Relaxed crystal structures

La3CuSnS7 (P63), relaxed in r2SCAN:
{"group": "P6_3", "cell": {"a": 10.328, "c": 6.159}, "sites": [["La", "6c", 0.1364, 0.3571, 0], ["Cu", "2a", 0, 0, 0.0523], ["Sn", "2b", "1/3", "2/3", 0.425], ["S", "2b", "1/3", "2/3", 0.8085], ["S", "6c", 0.0916, 0.5735, 0.2607], ["S", "6c", 0.0971, 0.2489, 0.5375]]}

La3CuGeSe7 (P63), relaxed in r2SCAN:
{"group": "P6_3", "cell": {"a": 10.784, "c": 6.198}, "sites": [["La", "6c", 0.1293, 0.3555, 0], ["Cu", "2a", 0, 0, 0.0285], ["Ge", "2b", "1/3", "2/3", 0.4139], ["Se", "2b", "1/3", "2/3", 0.7901], ["Se", "6c", 0.0914, 0.2508, 0.5187], ["Se", "6c", 0.1024, 0.5814, 0.2626]]}

La3CuGeSe7 (P63), relaxed in HSEsol:
{"group": "P6_3", "cell": {"a": 10.659, "c": 6.084}, "sites": [["La", "6c", 0.1282, 0.3556, 0], ["Cu", "2a", 0, 0, 0.0245], ["Ge", "2b", "1/3", "2/3", 0.416], ["Se", "2b", "1/3", "2/3", 0.7957], ["Se", "6c", 0.0913, 0.2534, 0.5136], ["Se", "6c", 0.1017, 0.5819, 0.263]]}

La3AgSiS7 (P63), relaxed in r2SCAN:
{"group": "P6_3", "cell": {"a": 10.491, "c": 5.818}, "sites": [["Ag", "2a", 0, 0, 0], ["La", "6c", 0.1209, 0.3596, 0.0399], ["Si", "2b", "1/3", "2/3", 0.6282], ["S", "2b", "1/3", "2/3", 0.2671], ["S", "6c", 0.0868, 0.2639, 0.5275], ["S", "6c", 0.1196, 0.5935, 0.7692]]}

La3AgSnS7 (P63), relaxed in r2SCAN:
{"group": "P6_3", "cell": {"a": 10.479, "c": 6.05}, "sites": [["Ag", "2a", 0, 0, 0], ["La", "6c", 0.1313, 0.359, 0.0669], ["Sn", "2b", "1/3", "2/3", 0.6448], ["S", "2b", "1/3", "2/3", 0.2555], ["S", "6c", 0.0952, 0.5785, 0.8123], ["S", "6c", 0.1006, 0.2666, 0.5402]]}

La3CuSiS7 (P63), relaxed in r2SCAN:
{"group": "P6_3", "cell": {"a": 10.355, "c": 5.85}, "sites": [["La", "6c", 0.1233, 0.3569, 0], ["Cu", "2a", 0, 0, 0.0226], ["Si", "2b", "1/3", "2/3", 0.4139], ["S", "2b", "1/3", "2/3", 0.7729], ["S", "6c", 0.0843, 0.2466, 0.5137], ["S", "6c", 0.1163, 0.5899, 0.2754]]}

La3CuSiSe7 (P63), relaxed in r2SCAN:
{"group": "P6_3", "cell": {"a": 10.774, "c": 6.134}, "sites": [["La", "6c", 0.1264, 0.3558, 0], ["Cu", "2a", 0, 0, 0.0245], ["Si", "2b", "1/3", "2/3", 0.4116], ["Se", "2b", "1/3", "2/3", 0.7781], ["Se", "6c", 0.0884, 0.2504, 0.5152], ["Se", "6c", 0.1098, 0.5855, 0.2691]]}
